Relaxed surfaces of V2Mn7Nb3 (R3m)

Miller indices refer to the conventional cell with roughly a = 5.0 Å, c = 23.3 Å. A slab's termination, or an adsorbate's site, needn't be the most stable one. Unless it was free, the lattice is the bulk crystal's, which may come from another functional.

A (0001) slab (14 Mn, 6 Nb and 4 V atoms, net moment 25.4 μB), relaxed in r2SCAN with the first 8 atoms held:
24
Lattice="5.003 0 0 -2.5015 4.3327 0 0 0 28.8247" pbc="T T F"
V 0 0 11.746
Nb 0 2.888 12.304
Mn 1.254 0.724 13.674
Mn 3.749 0.724 13.674
Mn 2.502 2.885 13.674
Mn 0 2.888 15.151
V 2.502 1.444 15.619
Nb 0 0 16.096
Mn 0 0 7.531
V 0 2.888 7.815
Nb 2.502 1.444 8.467
Mn 0 1.445 9.766
Mn -1.25 3.61 9.766
Mn 1.25 3.61 9.766
Nb 2.502 1.444 11.255
Mn -1.244 2.17 17.568
Mn 1.244 2.17 17.568
Mn 0 4.325 17.568
Nb 0 0 19.001
V 0 2.888 19.484
Nb 2.502 1.444 20.064
Mn 0 1.408 21.414
Mn -1.282 3.629 21.414
Mn 1.282 3.629 21.414

A (10-11) slab (21 Mn, 9 Nb and 6 V atoms, net moment 41.2 μB), relaxed in r2SCAN with the first 12 atoms held:
36
Lattice="5.003 0 0 -2.5015 7.8942 0 0 0 26.7455" pbc="T T F"
V 2.502 0.789 11.65
Nb 0 4.39 12.448
Mn 2.502 2.968 12.722
Mn -1.248 6.902 12.714
Mn 1.248 6.902 12.714
Nb 0 1.521 12.982
V 2.502 5.139 13.778
Mn 2.502 0.857 14.575
Mn 1.259 3.362 14.839
Mn 3.744 3.362 14.839
Mn 2.502 7.299 14.849
Nb 0 5.952 15.096
V 0 0.032 7.273
Nb 2.502 3.506 8.327
Mn 0 2.067 8.368
Mn -1.285 6.156 8.407
Mn 1.285 6.156 8.407
Nb 2.502 0.721 8.803
V 0 4.333 9.452
Mn 0 0.064 10.339
Mn 1.245 2.571 10.555
Mn 3.758 2.571 10.555
Mn 0 6.539 10.561
Nb 2.502 5.167 10.841
V 0 1.582 15.859
Nb 2.502 5.193 16.696
Mn 0 3.806 16.984
Mn -1.245 7.698 16.993
Mn 1.245 7.698 16.993
Nb 2.502 2.302 17.22
V 0 5.939 18.12
Mn 0 1.584 18.554
Nb 2.502 6.771 19.139
Mn -1.271 4.052 19.205
Mn 1.271 4.052 19.205
Mn 2.502 0.412 19.288

A (01-12) slab (21 Mn, 9 Nb and 6 V atoms, net moment 41.5 μB), relaxed in r2SCAN with the first 12 atoms held:
36
Lattice="5.003 0 0 0 8.2811 0 0 0 25.4485" pbc="T T F"
V 2.502 1.121 11.457
Mn 1.248 3.18 11.451
Mn 3.755 3.18 11.451
V 0 5.255 11.454
Mn 1.259 7.332 11.452
Mn 3.744 7.332 11.452
Nb 0 1.14 13.005
Nb 2.502 5.197 12.974
Mn 2.502 2.423 13.486
Mn 0 6.572 13.495
Mn 0 3.808 13.998
Nb 2.502 7.933 13.992
V 0 2.691 7.343
Mn 1.27 4.754 7.339
Mn 3.733 4.754 7.339
Mn 1.237 0.625 7.355
Mn 3.766 0.625 7.355
V 2.502 6.815 7.432
Nb 2.502 2.637 8.961
Nb 0 6.718 8.959
Mn 0 3.926 9.396
Mn 2.502 8.051 9.425
Nb 0 1.175 9.96
Mn 2.502 5.312 9.965
Mn 1.243 1.687 15.532
Mn 3.76 1.687 15.532
V 2.502 3.767 15.505
Mn 1.248 5.831 15.517
Mn 3.755 5.831 15.517
V 0 7.925 15.52
Nb 0 3.76 16.93
Nb 2.502 7.864 16.973
Mn 0 0.955 17.783
Mn 2.502 2.336 17.815
Mn 2.502 5.144 17.792
Nb 0 6.465 17.892

A (01-15) slab (28 Mn, 12 Nb and 8 V atoms, net moment 53.7 μB), relaxed in r2SCAN with the first 18 atoms held:
48
Lattice="5.003 0 0 2.5015 10.6009 0 0 0 26.8295" pbc="T T F"
Mn 5.003 1.301 11.498
Mn 3.76 6.615 11.499
Mn 6.246 6.615 11.499
Nb 5.003 4.06 12.088
V 5.003 8.525 12.297
Mn 2.502 2.385 12.501
Mn 2.502 5.13 13.095
Mn 3.749 10.429 13.08
Mn 6.257 10.429 13.08
Nb 2.502 7.95 13.734
V 5.003 1.744 13.878
Nb 5.003 6.197 14.076
Mn 1.259 3.663 14.671
Mn 3.744 3.663 14.671
Mn 5.003 8.95 14.67
Nb 2.502 1.109 15.26
V 2.502 5.574 15.469
Mn 2.502 10.034 15.674
Nb 5.003 3.285 7.611
V 5.003 6.881 7.722
Nb 2.502 1.598 7.841
Mn 2.502 4.469 8.091
Mn 3.769 9.544 8.204
Mn 6.237 9.544 8.204
V 5.003 0.897 9.028
Nb 2.502 7.001 9.1
Mn 5.003 5.248 9.49
Mn 5.003 7.993 9.831
Mn 1.26 2.792 9.901
Mn 3.743 2.792 9.901
Nb 2.502 0.306 10.542
V 2.502 4.689 10.705
Nb 2.502 9.153 10.87
Mn 3.745 7.491 16.234
Mn 6.261 7.491 16.234
Mn 5.003 2.235 16.343
Nb 5.003 4.996 16.902
V 5.003 9.369 17.051
Nb 2.502 3.254 17.304
Mn 1.244 0.642 17.815
Mn 3.759 0.642 17.815
Mn 2.502 6.035 17.876
Nb 2.502 8.692 18.353
Mn 5.003 7.116 18.641
V 5.003 2.502 18.825
Mn 1.235 4.562 19.455
Mn 3.768 4.562 19.455
Mn 5.003 9.677 19.625

A (10-14) slab (28 Mn, 12 Nb and 8 V atoms, net moment 54.4 μB), relaxed in r2SCAN with the first 18 atoms held:
48
Lattice="5.003 0 0 0 9.675 0 0 0 27.8252" pbc="T T F"
Mn 0 2.426 11.748
V 0 4.84 11.74
V 0 9.672 11.744
Mn 0 7.251 11.751
Nb 2.502 1.241 12.619
Nb 2.502 6.15 12.566
Mn 1.243 3.711 13.475
Mn 3.76 3.711 13.475
Mn 1.248 8.541 13.484
Mn 3.755 8.541 13.484
Mn 0 1.346 14.341
Nb 0 6.169 14.352
Mn 2.502 0.163 15.226
V 2.502 2.584 15.22
Mn 2.502 5.013 15.224
V 2.502 7.427 15.216
Nb 0 8.737 16.041
Nb 0 3.828 16.094
Nb 0 0.919 7.649
Mn 0 5.926 7.579
Mn 2.502 4.631 8.095
V 2.502 2.216 8.15
V 2.502 7.101 8.233
Mn 2.502 9.48 8.201
Nb 0 3.486 9.157
Nb 0 8.398 9.192
Mn 1.274 1.133 10.01
Mn 3.729 1.133 10.01
Mn 1.263 5.958 9.97
Mn 3.74 5.958 9.97
Nb 2.502 3.58 10.867
Mn 2.502 8.439 10.867
Mn 1.258 6.294 16.946
Mn 3.745 6.294 16.946
Mn 1.249 1.453 16.97
Mn 3.754 1.453 16.97
Mn 2.502 3.933 17.8
Nb 2.502 8.74 17.798
Mn 0 2.793 18.737
V 0 5.206 18.715
Mn 0 7.634 18.684
V 0 0.364 18.751
Nb 2.502 1.72 19.458
Nb 2.502 6.471 19.468
Mn 1.299 8.921 20.545
Mn 3.704 8.921 20.545
Mn 1.299 4.11 20.557
Mn 3.704 4.11 20.557

A (11-20) slab (35 Mn, 15 Nb and 10 V atoms, net moment 66.2 μB), relaxed in r2SCAN with the first 24 atoms held:
60
Lattice="8.2811 0 0 -3.0226 8.1212 0 0 0 26.0447" pbc="T T F"
Mn 4.691 4.056 11.139
Mn -0.949 8.118 11.134
Mn 3.18 8.116 11.145
Mn 0.562 4.057 11.15
Nb 4.162 1.549 12.393
Mn 1.313 2.039 12.393
Mn 6.831 2.542 12.393
V 2.632 4.062 12.393
Nb -1.573 5.579 12.393
Mn 3.934 6.091 12.393
Nb 1.163 6.597 12.393
V 5.255 8.12 12.393
Mn 0.562 4.057 13.636
Mn 4.691 4.056 13.647
Mn 3.18 8.116 13.641
Mn -0.949 8.118 13.652
V 4.143 0.001 14.895
Nb -0.061 1.518 14.895
Mn 5.445 2.03 14.895
Nb 2.674 2.536 14.895
V 6.766 4.059 14.895
Nb 2.651 5.61 14.895
Mn -0.198 6.1 14.895
Mn 5.32 6.603 14.895
V 2.711 4.081 7.235
V 8.209 0.083 7.272
Mn 1.344 2.077 7.35
Mn 3.965 6.116 7.365
Nb 1.178 6.634 7.545
Nb 4.175 1.525 7.61
Nb -1.573 5.584 7.611
Mn 6.845 2.555 7.654
Mn 6.185 0.015 8.597
Mn 4.727 4.048 8.588
Mn 0.628 4.177 8.566
Mn -0.975 8.066 8.551
Nb -0.059 1.518 9.904
Mn 5.451 2.024 9.933
Nb 2.686 2.555 9.911
Nb 2.654 5.611 9.921
Mn -0.216 6.108 9.931
Mn 5.326 6.607 9.901
V 4.131 -0.001 9.96
V -1.499 4.039 9.957
Mn 6.244 0.011 16.21
Mn 0.614 4.083 16.215
Mn 4.656 4.067 16.214
Mn -0.982 8.11 16.202
Mn 6.827 2.532 17.2
Nb 4.133 1.539 17.269
Nb -1.572 5.564 17.255
Nb 1.215 6.621 17.299
V -0.016 0.052 17.567
Mn 1.332 2.045 17.568
V 2.637 4.085 17.616
Mn 3.972 6.112 17.568
Mn 5.045 3.823 18.844
Mn 5.927 0.296 18.862
Mn 0.228 4.322 18.854
Mn -0.647 7.879 18.859

A (11-26) slab (35 Mn, 15 Nb and 10 V atoms, net moment 69.7 μB), relaxed in r2SCAN with the first 22 atoms held:
60
Lattice="8.6655 0 0 2.8885 9.2338 0 0 0 24.5503" pbc="T T F"
Mn 2.168 0.139 10.546
Mn 6.501 0.142 10.541
V 7.221 2.454 10.547
Mn 7.948 4.771 10.543
Mn 3.615 4.763 10.556
V 8.665 7.076 10.551
Nb 1.444 2.854 10.805
Nb 2.888 7.545 10.853
Mn 5.768 4.089 11.601
Mn 7.218 8.697 11.595
Mn 8.665 0.705 12.395
Nb 10.11 5.307 12.386
V 2.888 1.098 12.649
Mn 3.615 3.416 12.646
Mn 5.057 8.021 12.644
Mn 9.389 8.017 12.649
Mn 7.948 3.407 12.659
V 4.333 5.721 12.653
Nb 5.777 1.499 12.907
Nb 7.221 6.19 12.955
Mn 1.435 2.734 13.704
Mn 2.885 7.341 13.698
Mn 4.395 2.268 7.109
Mn 5.837 6.903 7.171
Mn 6.493 1.488 8.311
Mn 7.946 6.092 8.33
Nb 10.078 7.995 8.292
Mn 2.231 1.601 8.401
Mn 8.668 3.371 8.374
V 2.826 3.916 8.374
Mn 3.627 6.244 8.396
V 4.294 8.522 8.357
Nb 5.773 4.249 8.757
Nb 7.25 8.897 8.804
Mn 8.661 0.779 9.532
Mn 10.109 5.507 9.529
Mn 4.352 2.062 10.306
Nb 5.785 6.667 10.292
Nb 5.783 3.957 14.499
Mn 7.233 8.575 14.492
V 8.662 4.418 14.732
V 10.147 8.996 14.718
Mn 3.637 2.068 14.801
Mn 7.94 2.063 14.75
Mn 5.057 6.678 14.795
Mn 9.363 6.7 14.78
Nb 1.434 0.152 14.945
Nb 2.869 4.81 14.975
Mn 5.782 1.335 15.899
Mn 7.202 6.014 15.962
Nb 1.432 2.601 16.369
Mn 2.832 7.238 16.375
Mn 3.47 0.568 16.906
Nb 7.251 3.415 16.922
Mn 4.824 5.211 16.947
Nb 8.642 8.042 16.932
Mn 8.129 0.652 17.049
V 4.282 2.85 17.003
Mn 9.598 5.261 17.036
V 5.542 7.568 16.954

A (1 0 -1 10) slab (42 Mn, 18 Nb and 12 V atoms, net moment 77.8 μB), relaxed in r2SCAN with the first 26 atoms held:
72
Lattice="5.003 0 0 0 16.3956 0 0 0 27.0784" pbc="T T F"
Mn 0 2.199 11.485
Mn 2.502 10.387 11.492
Mn 2.502 14.9 12.24
Nb 0 6.694 12.255
Mn 1.243 4.096 12.504
Mn 3.76 4.096 12.504
V 2.502 8.199 12.505
Mn 1.254 12.291 12.515
Mn 3.749 12.291 12.515
V 0 16.394 12.511
Nb 0 9.736 12.697
Nb 2.502 1.496 12.775
Mn 2.502 6.016 13.536
Mn 0 14.204 13.543
Mn 0 2.321 14.291
Nb 2.502 10.51 14.306
V 2.502 3.815 14.562
Mn 1.259 7.912 14.555
Mn 3.744 7.912 14.555
V 0 12.016 14.556
Mn 1.248 16.107 14.566
Mn 3.755 16.107 14.566
Nb 2.502 13.552 14.748
Nb 0 5.312 14.826
Mn 2.502 1.625 15.594
Mn 0 9.833 15.587
Mn 2.502 2.538 7.298
V 2.502 0.347 8.304
Mn 1.275 4.583 8.336
Mn 3.728 4.583 8.336
Mn 2.502 7.422 8.279
Nb 0 15.378 8.299
V 0 8.933 8.363
Mn 1.219 12.736 8.354
Mn 3.784 12.736 8.354
Nb 0 2.003 8.687
Nb 2.502 10.235 8.907
Mn 0 6.603 9.379
Mn 2.502 14.724 9.458
Nb 2.502 2.847 10.162
Mn 0 11.072 10.263
Mn 1.266 0.269 10.439
Mn 3.737 0.269 10.439
V 0 4.369 10.447
Mn 1.231 8.51 10.447
Mn 3.772 8.51 10.447
V 2.502 12.588 10.501
Nb 2.502 5.933 10.64
Nb 0 14.079 10.752
Mn 2.502 6.126 16.325
Nb 0 14.32 16.364
Mn 1.249 3.52 16.64
Mn 3.754 3.52 16.64
V 0 7.652 16.625
Mn 1.252 11.694 16.626
Mn 3.751 11.694 16.626
V 2.502 15.837 16.6
Nb 0 0.997 16.815
Nb 2.502 9.14 16.842
Mn 0 5.488 17.622
Mn 2.502 13.61 17.669
Mn 0 9.986 18.237
Nb 2.502 1.777 18.411
Nb 0 12.878 18.642
Nb 2.502 4.897 18.673
Mn 1.286 7.455 18.733
Mn 3.717 7.455 18.733
V 2.502 11.278 18.667
Mn 1.225 15.649 18.725
Mn 3.778 15.649 18.725
V 0 3.448 18.76
Mn 0 1.278 19.744

A (10-17) slab (28 Mn, 12 Nb and 8 V atoms, net moment 52.1 μB), relaxed in r2SCAN with the first 19 atoms held:
48
Lattice="5.003 0 0 -2.5015 12.7452 0 0 0 24.8317" pbc="T T F"
Nb 2.502 5.645 10.352
V 0 7.091 10.84
Nb 2.502 8.576 11.277
Mn 0 4.77 11.506
Mn -1.248 11.127 11.509
Mn 1.248 11.127 11.509
Mn 2.502 1.001 11.657
V 0 2.432 12.165
Nb 2.502 3.868 12.667
Mn 0 0.105 12.831
Mn -1.243 6.478 12.817
Mn 1.243 6.478 12.817
Nb 0 9.082 12.99
V 2.502 10.528 13.479
Nb 0 12.013 13.915
Mn 1.248 1.819 14.147
Mn 3.755 1.819 14.147
Mn 2.502 8.207 14.145
Mn 0 4.438 14.295
Mn 2.502 5.881 7.443
Mn -1.281 12.206 7.498
Mn 1.281 12.206 7.498
Nb 0 9.638 7.653
Nb 0 2.098 7.856
V 2.502 3.523 8.082
Nb 0 5.089 8.729
Mn -1.289 7.673 8.839
Mn 1.289 7.673 8.839
Mn 2.502 1.294 8.855
Mn 2.502 10.303 9.112
V 0 11.755 9.595
Nb 0 0.431 10.067
Mn 1.266 3.054 10.155
Mn 3.737 3.054 10.155
Mn 0 9.424 10.165
V 2.502 5.883 14.822
Nb 0 7.313 15.276
Mn 2.502 3.586 15.457
Mn -1.245 9.932 15.503
Mn 1.245 9.932 15.503
Nb 2.502 12.478 15.574
V 2.502 1.388 16.21
Nb 0 2.837 16.39
Mn 2.502 7.884 16.748
Mn 1.215 5.341 16.865
Mn 3.788 5.341 16.865
Mn 0 11.783 16.862
V 0 9.041 17.35

A (01-18) slab (35 Mn, 15 Nb and 10 V atoms, net moment 70.1 μB), relaxed in r2SCAN with the first 24 atoms held:
60
Lattice="5.003 0 0 0 13.9186 0 0 0 25.6689" pbc="T T F"
V 2.502 2.658 11.021
Mn 0 6.134 11.031
V 2.502 9.622 11.027
Mn 0 13.091 11.019
Mn 2.502 -0.001 12.243
Nb 0 1.725 12.222
Mn 1.243 4.347 12.231
Mn 3.76 4.347 12.231
Nb 2.502 6.949 12.229
Mn 1.248 11.297 12.224
Mn 3.755 11.297 12.224
Nb 0 8.734 12.296
Mn 2.502 2.537 13.447
V 0 6.025 13.443
Mn 2.502 9.495 13.435
V 0 12.98 13.437
Mn 1.259 0.75 14.647
Mn 3.744 0.75 14.647
Nb 0 3.352 14.645
Mn 1.254 7.701 14.64
Mn 3.749 7.701 14.64
Nb 2.502 12.047 14.638
Nb 2.502 5.137 14.711
Mn 0 10.321 14.659
Mn 1.238 4.515 7.298
Mn 3.765 4.515 7.298
Mn 1.262 11.627 7.31
Mn 3.741 11.627 7.31
Nb 2.502 0.309 7.502
Nb 0 1.969 7.585
Mn 2.502 7.169 7.59
Nb 0 8.942 7.652
Mn 2.502 2.697 8.545
V 0 6.235 8.545
V 0 13.314 8.547
Mn 2.502 9.75 8.569
Mn 0 3.553 9.825
Nb 2.502 5.299 9.792
Mn 1.26 7.928 9.818
Mn 3.743 7.928 9.818
Nb 0 10.563 9.788
Mn 1.258 0.97 9.858
Mn 3.745 0.97 9.858
Nb 2.502 12.352 9.885
V 2.502 2.411 15.916
Mn 0 5.911 15.933
V 2.502 9.37 15.87
Mn 0 12.876 15.93
Nb 0 8.461 16.937
Nb 0 1.501 16.97
Mn 2.502 6.68 16.972
Nb 2.502 13.64 16.964
Mn 1.248 4.082 17.15
Mn 3.755 4.082 17.15
Mn 1.231 11.032 17.129
Mn 3.772 11.032 17.129
V 0 6.027 18.308
V 0 13.048 18.304
Mn 2.502 8.968 18.423
Mn 2.502 1.975 18.492

A (02-21) slab (35 Mn, 15 Nb and 10 V atoms, net moment 71.8 μB), relaxed in r2SCAN with the first 24 atoms held:
60
Lattice="5.003 0 0 -2.5015 15.589 0 0 0 25.1607" pbc="T T F"
V 0 3.599 10.626
Nb 0 7.93 11.029
Mn 1.243 1.6 11.161
Mn 3.76 1.6 11.161
Mn 2.502 9.393 11.174
Nb 0 10.836 11.3
V 0 15.184 11.704
Nb 2.502 4.021 12.116
Mn 0 5.385 12.246
Mn -1.248 13.18 12.241
Mn 1.248 13.18 12.241
Mn 2.502 6.856 12.38
V 2.502 11.193 12.783
Nb 2.502 15.524 13.186
Mn 2.502 1.398 13.332
Mn -1.259 9.193 13.318
Mn 1.259 9.193 13.318
Nb 0 2.841 13.457
V 0 7.188 13.861
Nb 0 11.615 14.273
Mn 1.248 5.184 14.398
Mn 3.755 5.184 14.398
Mn 2.502 12.978 14.403
Mn 0 14.45 14.537
V 0 0.349 7.331
Mn 2.502 5.656 7.732
Mn -1.271 13.786 7.824
Mn 1.271 13.786 7.824
Nb 0 4.304 7.99
Mn 0 7.136 8.288
V 0 11.69 8.365
Nb 2.502 0.392 8.977
Mn 0 1.802 8.952
Mn -1.239 9.633 8.959
Mn 1.239 9.633 8.959
Nb 2.502 3.245 9.194
V 2.502 7.555 9.495
Nb 2.502 12.043 9.965
Mn 0 13.396 10.04
Mn 1.261 5.575 10.079
Mn 3.742 5.575 10.079
Mn 2.502 14.879 10.241
V 2.502 3.227 14.945
Nb 2.502 7.491 15.305
Mn 1.251 1.188 15.439
Mn 3.752 1.188 15.439
Mn 0 9.085 15.523
Nb 2.502 10.439 15.65
V 2.502 14.816 16.031
Nb 0 3.535 16.34
Mn 0 6.402 16.409
Mn -1.22 12.776 16.589
Mn 1.22 12.776 16.589
Mn 2.502 5.127 16.812
V 0 10.688 17.299
Nb 0 15.316 17.324
Nb 2.502 2.38 17.577
Mn -1.27 8.499 17.678
Mn 1.27 8.499 17.678
Mn 0 1.112 17.837

A (11-23) slab (35 Mn, 15 Nb and 10 V atoms, net moment 66.8 μB), relaxed in r2SCAN with the first 24 atoms held:
60
Lattice="8.2811 0 0 1.5113 8.5327 0 0 0 26.24" pbc="T T F"
Mn 5.32 3.458 10.967
V 5.255 0.536 11.11
Nb 6.709 6.145 11.256
Mn 3.18 1.635 11.701
Mn 7.332 1.644 11.707
Mn 3.934 5.902 11.707
Nb 1.163 5.661 12.152
V 1.121 2.735 12.303
Nb 2.651 8.331 12.474
Mn 3.18 3.841 12.894
Mn 7.332 3.83 12.89
Mn 8.083 8.097 12.905
Mn 5.32 7.858 13.348
V 5.255 4.936 13.491
Nb 5.197 2.013 13.637
Mn 2.423 1.769 14.088
Mn 3.18 6.035 14.082
Mn 7.332 6.044 14.088
Nb 7.933 1.528 14.533
V 9.402 7.135 14.684
Nb 1.14 4.198 14.855
Mn 6.572 3.965 15.286
Mn 3.18 8.241 15.275
Mn 7.332 8.23 15.271
V 2.576 2.227 7.459
Nb 2.516 5.354 7.591
Mn 1.479 8.044 7.947
Mn 8.828 3.388 8.007
Mn 4.673 3.571 7.95
Nb 4.305 7.869 7.981
V 6.809 4.828 8.587
Mn 6.876 7.617 8.809
Nb 6.696 1.783 9.049
Mn 3.953 1.497 9.236
Mn 8.915 5.792 9.227
Mn 4.711 5.749 9.29
Nb 1.183 1.268 9.83
V 2.62 6.881 9.977
Nb 2.637 3.915 10.085
Mn 8.046 3.734 10.467
Mn 4.708 7.959 10.545
Mn 8.881 7.98 10.489
Mn 3.776 3.724 15.7
V 3.759 0.76 15.832
Nb 5.19 6.429 15.995
Mn 5.781 1.933 16.432
Mn 1.686 1.931 16.521
Mn 2.419 6.172 16.545
Nb 7.937 5.936 16.902
Nb 7.935 0.089 17.072
V 7.823 3.01 17.21
Mn 5.652 4.16 17.674
Mn 1.686 4.104 17.817
Mn 6.793 8.403 17.832
Mn 3.858 8.097 17.921
Nb 3.691 2.257 18.226
V 3.697 5.333 18.431
Mn 1.418 6.734 18.995
Mn 0.963 1.675 19.064
Mn 5.909 6.343 19.074
